Relaxed structures from a DFT study of CF2 adsorbed on GaN(0001), with OH on three in four of the top Ga atoms and H2O on the rest

They can include metastable forms and reference structures, such as a clean host or a free molecule. Learned potentials proposed many of the starting structures, and made any amorphous part.

A slab (CF2Ga48H24N48O12), relaxed in r2SCAN+rVV10 with the first 57 atoms held:
135
Lattice="11.0056 0 0 -5.5028 9.5311 0 0 0 29" pbc="T T F"
H 1.828 0.011 5
H -0.904 1.588 5.001
H 1.827 3.166 5.001
H 7.331 3.188 5
H 4.599 4.765 5.001
H 7.33 6.343 5
H 1.828 6.365 5.001
H -0.904 7.942 5.001
H 1.827 9.52 5.001
N 7.339 0.003 6.021
N 4.586 1.588 5.954
N 10.085 1.588 6.021
N 1.836 3.18 6.021
N 7.339 3.174 6.02
N -0.917 4.766 5.954
N 4.582 4.765 6.021
N -3.667 6.357 6.02
N 1.836 6.351 6.021
N -0.921 7.942 6.021
N 4.586 7.942 5.954
N -3.667 9.528 6.02
Ga 3.708 0.068 6.604
Ga 0.917 1.588 6.64
Ga 6.341 1.589 6.604
Ga 3.708 3.109 6.604
Ga -1.795 3.245 6.604
Ga 0.839 4.766 6.604
Ga 6.42 4.765 6.64
Ga -1.795 6.286 6.604
Ga 3.708 6.422 6.604
Ga 0.917 7.942 6.64
Ga 6.342 7.943 6.604
Ga 3.708 9.463 6.603
N 3.668 0 8.56
N 9.171 0 8.56
N 0.917 1.589 8.56
N 6.42 1.589 8.56
N -1.834 3.177 8.56
N 3.668 3.177 8.56
N 0.917 4.766 8.56
N 6.42 4.766 8.56
N -1.834 6.354 8.56
N 3.668 6.354 8.56
N -4.586 7.943 8.56
N 0.917 7.943 8.56
Ga 1.834 0 9.198
Ga 7.337 0 9.198
Ga -0.917 1.589 9.198
Ga 4.586 1.589 9.198
Ga 1.834 3.177 9.198
Ga 7.337 3.177 9.198
Ga -0.917 4.766 9.198
Ga 4.586 4.766 9.198
Ga -3.668 6.354 9.198
Ga 1.834 6.354 9.198
Ga -0.917 7.943 9.198
Ga 4.586 7.943 9.198
N 1.832 0.006 11.144
N -0.907 1.603 11.141
N 4.583 1.588 11.145
N 7.337 3.169 11.139
N -0.916 4.774 11.143
N 4.587 4.765 11.141
N 1.826 6.348 11.139
N 7.337 6.345 11.133
N -0.915 7.95 11.144
N 4.587 7.952 11.134
N 1.833 9.512 11.135
N 1.834 3.175 11.152
Ga 3.665 0.002 11.802
Ga 9.171 0.017 11.768
Ga 0.921 1.59 11.814
Ga 6.421 1.567 11.775
Ga -1.83 3.191 11.784
Ga 3.67 3.175 11.796
Ga 0.912 4.763 11.812
Ga 6.423 4.759 11.775
Ga -1.835 6.363 11.794
Ga 3.661 6.363 11.759
Ga -4.58 7.938 11.771
Ga 0.914 7.928 11.812
N 9.184 0.033 13.704
N 6.434 1.544 13.711
N -1.84 3.198 13.733
N 6.426 4.739 13.723
N -1.85 6.375 13.726
N 3.675 6.376 13.695
N 6.423 7.924 13.704
N 3.656 0.012 13.75
N 0.922 1.591 13.773
N 3.688 3.184 13.755
N 0.903 4.758 13.756
N 0.917 7.91 13.756
Ga 7.333 3.144 14.287
Ga 4.591 4.79 14.294
Ga 4.592 7.966 14.256
Ga -0.912 1.617 14.356
Ga 4.6 1.577 14.372
Ga 1.845 3.19 14.414
Ga -0.936 4.799 14.409
Ga -3.666 6.349 14.376
Ga 1.847 6.331 14.416
Ga -0.928 7.948 14.403
Ga -3.676 9.514 14.395
Ga 1.853 9.489 14.383
O 4.828 1.691 16.207
O 9.725 1.846 16.175
O 7.15 2.893 16.217
O 1.857 3.355 16.229
O -1.187 5.133 16.187
O 4.7 5.105 16.196
O 2.235 6.172 16.21
O 7.039 6.255 16.194
O -0.993 8.181 16.216
O 4.622 8.169 16.181
O 2.166 9.301 16.186
O -4.001 9.404 16.206
H 6.295 2.355 16.386
H 3.884 5.646 16.425
H 5.575 5.591 16.394
H 5.47 8.651 16.43
H 7.931 2.376 16.522
H 1.849 5.337 16.529
H 3.798 8.667 16.456
H 4.758 0.807 16.603
H 2.606 2.897 16.633
H -3.215 5.795 16.602
H 1.505 8.729 16.597
H -3.345 8.832 16.629
H -0.924 7.32 16.654
H -0.903 4.438 16.795
H 0.509 1.735 17.184
C -0.568 1.792 17.3
F 10.016 0.738 18.079
F -0.864 2.918 18.057

A slab (CF2Ga48H24N48O12), relaxed in r2SCAN+rVV10 with the first 57 atoms held:
135
Lattice="11.0056 0 0 -5.5028 9.5311 0 0 0 29" pbc="T T F"
H 1.828 0.011 5
H -0.904 1.588 5.001
H 1.827 3.166 5.001
H 7.331 3.188 5
H 4.599 4.765 5.001
H 7.33 6.343 5
H 1.828 6.365 5.001
H -0.904 7.942 5.001
H 1.827 9.52 5.001
N 7.339 0.003 6.021
N 4.586 1.588 5.954
N 10.085 1.588 6.021
N 1.836 3.18 6.021
N 7.339 3.174 6.02
N -0.917 4.766 5.954
N 4.582 4.765 6.021
N -3.667 6.357 6.02
N 1.836 6.351 6.021
N -0.921 7.942 6.021
N 4.586 7.942 5.954
N -3.667 9.528 6.02
Ga 3.708 0.068 6.604
Ga 0.917 1.588 6.64
Ga 6.341 1.589 6.604
Ga 3.708 3.109 6.604
Ga -1.795 3.245 6.604
Ga 0.839 4.766 6.604
Ga 6.42 4.765 6.64
Ga -1.795 6.286 6.604
Ga 3.708 6.422 6.604
Ga 0.917 7.942 6.64
Ga 6.342 7.943 6.604
Ga 3.708 9.463 6.603
N 3.668 0 8.56
N 9.171 0 8.56
N 0.917 1.589 8.56
N 6.42 1.589 8.56
N -1.834 3.177 8.56
N 3.668 3.177 8.56
N 0.917 4.766 8.56
N 6.42 4.766 8.56
N -1.834 6.354 8.56
N 3.668 6.354 8.56
N -4.586 7.943 8.56
N 0.917 7.943 8.56
Ga 1.834 0 9.198
Ga 7.337 0 9.198
Ga -0.917 1.589 9.198
Ga 4.586 1.589 9.198
Ga 1.834 3.177 9.198
Ga 7.337 3.177 9.198
Ga -0.917 4.766 9.198
Ga 4.586 4.766 9.198
Ga -3.668 6.354 9.198
Ga 1.834 6.354 9.198
Ga -0.917 7.943 9.198
Ga 4.586 7.943 9.198
N -0.911 1.594 11.127
N 4.587 1.596 11.147
N 1.834 3.18 11.147
N 7.331 3.163 11.142
N 4.59 4.771 11.143
N 7.342 6.343 11.137
N 1.828 6.352 11.148
N -0.909 7.943 11.145
N 4.583 7.951 11.132
N -3.668 9.528 11.124
N 1.823 9.525 11.148
N -0.917 4.776 11.154
Ga 3.666 0.003 11.781
Ga 9.166 0.014 11.771
Ga 0.92 1.578 11.776
Ga 6.414 1.577 11.819
Ga 3.671 3.181 11.788
Ga 9.17 3.175 11.772
Ga 0.916 4.767 11.804
Ga 6.429 4.756 11.786
Ga -1.837 6.369 11.806
Ga 3.666 6.366 11.773
Ga -4.582 7.937 11.765
Ga 0.917 7.936 11.826
N 3.655 0.012 13.699
N 9.177 0.028 13.7
N 0.931 1.571 13.7
N 3.667 3.205 13.749
N 9.169 3.177 13.703
N 6.431 4.741 13.726
N 3.678 6.382 13.715
N 6.425 7.924 13.69
N 6.407 1.565 13.789
N 0.91 4.758 13.785
N -1.841 6.378 13.77
N 0.924 7.92 13.775
Ga 1.828 3.151 14.327
Ga -0.943 4.768 14.309
Ga 4.601 4.79 14.297
Ga 4.603 7.976 14.276
Ga -0.897 1.601 14.36
Ga 4.555 1.582 14.395
Ga 7.348 3.154 14.375
Ga 1.858 6.349 14.431
Ga 7.325 6.351 14.389
Ga -0.924 7.991 14.419
Ga -3.666 9.512 14.367
Ga 1.859 9.508 14.414
O -0.581 1.692 16.157
O 4.244 1.683 16.206
O 1.903 2.844 16.231
O 7.719 3.176 16.189
O -1.187 4.604 16.198
O 4.682 5.027 16.204
O 2.329 6.113 16.191
O 6.906 6.295 16.178
O 4.695 8.221 16.192
O -0.999 8.332 16.204
O -3.903 9.39 16.186
O 2.277 9.38 16.198
H 2.752 2.306 16.411
H 3.825 5.51 16.441
H 5.521 5.581 16.397
H 3.88 8.742 16.445
H 5.553 8.717 16.399
H 1.093 2.323 16.485
H -2.022 4.062 16.451
H 4.329 0.782 16.568
H -0.794 7.44 16.634
H -3.173 8.871 16.558
H 9.624 1.899 16.653
H 1.558 9.008 16.723
H 6.974 3.082 16.791
H 1.626 5.856 16.803
H -3.392 6.158 16.822
C -0.803 5.689 17.111
F 0.134 5.074 17.93
F -1.94 5.736 17.948

A slab (CF2Ga48H24N48O12), relaxed in r2SCAN+rVV10 with the first 57 atoms held:
135
Lattice="11.0056 0 0 -5.5028 9.5311 0 0 0 29" pbc="T T F"
H 1.828 0.011 5
H -0.904 1.588 5.001
H 1.827 3.166 5.001
H 7.331 3.188 5
H 4.599 4.765 5.001
H 7.33 6.343 5
H 1.828 6.365 5.001
H -0.904 7.942 5.001
H 1.827 9.52 5.001
N 7.339 0.003 6.021
N 4.586 1.588 5.954
N 10.085 1.588 6.021
N 1.836 3.18 6.021
N 7.339 3.174 6.02
N -0.917 4.766 5.954
N 4.582 4.765 6.021
N -3.667 6.357 6.02
N 1.836 6.351 6.021
N -0.921 7.942 6.021
N 4.586 7.942 5.954
N -3.667 9.528 6.02
Ga 3.708 0.068 6.604
Ga 0.917 1.588 6.64
Ga 6.341 1.589 6.604
Ga 3.708 3.109 6.604
Ga -1.795 3.245 6.604
Ga 0.839 4.766 6.604
Ga 6.42 4.765 6.64
Ga -1.795 6.286 6.604
Ga 3.708 6.422 6.604
Ga 0.917 7.942 6.64
Ga 6.342 7.943 6.604
Ga 3.708 9.463 6.603
N 3.668 0 8.56
N 9.171 0 8.56
N 0.917 1.589 8.56
N 6.42 1.589 8.56
N -1.834 3.177 8.56
N 3.668 3.177 8.56
N 0.917 4.766 8.56
N 6.42 4.766 8.56
N -1.834 6.354 8.56
N 3.668 6.354 8.56
N -4.586 7.943 8.56
N 0.917 7.943 8.56
Ga 1.834 0 9.198
Ga 7.337 0 9.198
Ga -0.917 1.589 9.198
Ga 4.586 1.589 9.198
Ga 1.834 3.177 9.198
Ga 7.337 3.177 9.198
Ga -0.917 4.766 9.198
Ga 4.586 4.766 9.198
Ga -3.668 6.354 9.198
Ga 1.834 6.354 9.198
Ga -0.917 7.943 9.198
Ga 4.586 7.943 9.198
N 1.829 0.001 11.134
N -0.913 1.598 11.13
N 4.585 1.591 11.146
N 1.836 3.172 11.148
N 7.329 3.165 11.134
N 4.59 4.77 11.139
N -3.659 6.346 11.138
N 1.83 6.354 11.143
N -0.913 7.944 11.149
N 4.588 7.952 11.136
N 1.827 9.52 11.144
N -0.913 4.776 11.154
Ga 3.662 0.001 11.787
Ga 9.168 0.015 11.772
Ga 0.912 1.582 11.793
Ga 6.418 1.575 11.805
Ga 3.675 3.18 11.783
Ga 9.162 3.18 11.772
Ga 0.925 4.764 11.794
Ga 6.43 4.757 11.783
Ga -1.834 6.366 11.812
Ga 3.668 6.366 11.767
Ga -4.579 7.935 11.774
Ga 0.916 7.935 11.823
N 3.644 0.009 13.714
N 9.18 0.031 13.706
N 0.908 1.582 13.736
N 3.68 3.201 13.745
N 9.153 3.19 13.698
N 6.432 4.746 13.711
N 3.68 6.381 13.706
N 6.43 7.92 13.708
N 6.413 1.554 13.756
N 0.932 4.751 13.761
N -1.835 6.37 13.785
N 0.921 7.916 13.772
Ga 1.845 3.152 14.335
Ga -0.925 4.762 14.292
Ga 4.611 4.793 14.29
Ga 4.6 7.972 14.272
Ga -0.929 1.619 14.371
Ga 4.578 1.577 14.363
Ga 7.333 3.155 14.399
Ga 1.86 6.345 14.418
Ga 7.326 6.337 14.402
Ga -0.924 7.984 14.436
Ga -3.677 9.514 14.378
Ga 1.854 9.507 14.401
O 4.338 1.674 16.199
O -0.855 1.892 16.2
O 2.079 2.796 16.23
O 7.453 3.125 16.207
O -0.855 4.522 16.174
O 4.692 5.047 16.193
O 2.339 6.123 16.176
O 6.953 6.321 16.205
O 4.646 8.221 16.191
O -0.974 8.332 16.218
O 2.273 9.377 16.192
O -3.99 9.474 16.199
H 3.017 2.315 16.346
H 3.841 5.54 16.428
H 5.538 5.591 16.384
H 3.795 8.705 16.428
H 5.475 8.752 16.41
H 4.369 0.762 16.549
H -0.9 3.558 16.487
H 9.258 1.772 16.567
H 1.415 2.155 16.552
H 6.646 2.8 16.625
H -3.349 8.884 16.623
H -0.857 7.425 16.653
H 1.547 9.019 16.719
H 7.591 5.836 16.75
H 1.654 5.875 16.812
C -0.785 5.634 17.131
F 0.282 5.241 17.951
F -1.882 5.392 17.951

A slab (CF2Ga48H24N48O12), relaxed in r2SCAN+rVV10 with the first 57 atoms held:
135
Lattice="11.0056 0 0 -5.5028 9.5311 0 0 0 29" pbc="T T F"
H 1.828 0.011 5
H -0.904 1.588 5.001
H 1.827 3.166 5.001
H 7.331 3.188 5
H 4.599 4.765 5.001
H 7.33 6.343 5
H 1.828 6.365 5.001
H -0.904 7.942 5.001
H 1.827 9.52 5.001
N 7.339 0.003 6.021
N 4.586 1.588 5.954
N 10.085 1.588 6.021
N 1.836 3.18 6.021
N 7.339 3.174 6.02
N -0.917 4.766 5.954
N 4.582 4.765 6.021
N -3.667 6.357 6.02
N 1.836 6.351 6.021
N -0.921 7.942 6.021
N 4.586 7.942 5.954
N -3.667 9.528 6.02
Ga 3.708 0.068 6.604
Ga 0.917 1.588 6.64
Ga 6.341 1.589 6.604
Ga 3.708 3.109 6.604
Ga -1.795 3.245 6.604
Ga 0.839 4.766 6.604
Ga 6.42 4.765 6.64
Ga -1.795 6.286 6.604
Ga 3.708 6.422 6.604
Ga 0.917 7.942 6.64
Ga 6.342 7.943 6.604
Ga 3.708 9.463 6.603
N 3.668 0 8.56
N 9.171 0 8.56
N 0.917 1.589 8.56
N 6.42 1.589 8.56
N -1.834 3.177 8.56
N 3.668 3.177 8.56
N 0.917 4.766 8.56
N 6.42 4.766 8.56
N -1.834 6.354 8.56
N 3.668 6.354 8.56
N -4.586 7.943 8.56
N 0.917 7.943 8.56
Ga 1.834 0 9.198
Ga 7.337 0 9.198
Ga -0.917 1.589 9.198
Ga 4.586 1.589 9.198
Ga 1.834 3.177 9.198
Ga 7.337 3.177 9.198
Ga -0.917 4.766 9.198
Ga 4.586 4.766 9.198
Ga -3.668 6.354 9.198
Ga 1.834 6.354 9.198
Ga -0.917 7.943 9.198
Ga 4.586 7.943 9.198
N -0.914 1.598 11.134
N 1.833 3.173 11.142
N 7.336 3.163 11.144
N -0.917 4.77 11.139
N 4.585 4.773 11.141
N 7.336 6.338 11.129
N 1.829 6.359 11.146
N -0.912 7.941 11.145
N 4.586 7.954 11.135
N -3.665 9.525 11.13
N 4.589 1.595 11.152
N 1.823 9.527 11.157
Ga 3.671 -0.001 11.787
Ga 9.172 0.016 11.775
Ga 0.918 1.575 11.778
Ga 6.416 1.587 11.822
Ga -1.831 3.187 11.794
Ga 3.668 3.183 11.782
Ga 0.912 4.766 11.788
Ga 6.425 4.751 11.784
Ga -1.84 6.353 11.794
Ga 3.666 6.371 11.773
Ga -4.577 7.929 11.766
Ga 0.91 7.937 11.822
N 3.669 0.005 13.72
N 9.178 0.03 13.715
N 0.929 1.564 13.711
N -1.83 3.193 13.727
N 3.661 3.206 13.741
N 6.417 4.729 13.715
N 0.917 4.759 13.734
N -1.856 6.349 13.727
N 3.678 6.394 13.719
N 6.433 7.918 13.695
N 6.407 1.574 13.802
N 0.907 7.923 13.789
Ga 1.818 3.167 14.304
Ga 4.595 4.791 14.295
Ga 4.611 7.982 14.29
Ga -0.902 1.618 14.373
Ga 4.552 1.593 14.392
Ga 7.356 3.167 14.41
Ga -0.922 4.777 14.397
Ga 1.849 6.333 14.398
Ga 7.323 6.332 14.382
Ga -0.957 7.937 14.398
Ga -3.657 9.508 14.355
Ga 1.849 9.51 14.367
O -0.595 1.785 16.176
O 4.174 1.792 16.181
O 1.851 2.904 16.22
O 7.64 3.301 16.221
O -0.743 5.078 16.197
O 4.611 5.087 16.202
O 2.189 6.134 16.195
O 6.984 6.183 16.195
O -1.187 8.065 16.207
O 4.886 8.22 16.186
O -3.871 9.315 16.188
O 2.328 9.478 16.168
H 5.848 8.669 16.329
H 2.696 2.366 16.413
H 3.751 5.556 16.435
H 5.442 5.642 16.391
H 1.022 2.401 16.461
H 7.402 5.36 16.503
H -3.126 8.782 16.521
H 9.602 2.062 16.628
H 1.456 5.678 16.634
H -1.15 7.168 16.576
H 4.194 8.796 16.562
H 4.463 1.064 16.745
H -1.258 4.453 16.719
H 7.018 2.794 16.757
H 0.941 8.383 17.232
C 1.643 9.216 17.272
F 6.409 0.809 17.663
F 2.531 9.008 18.291
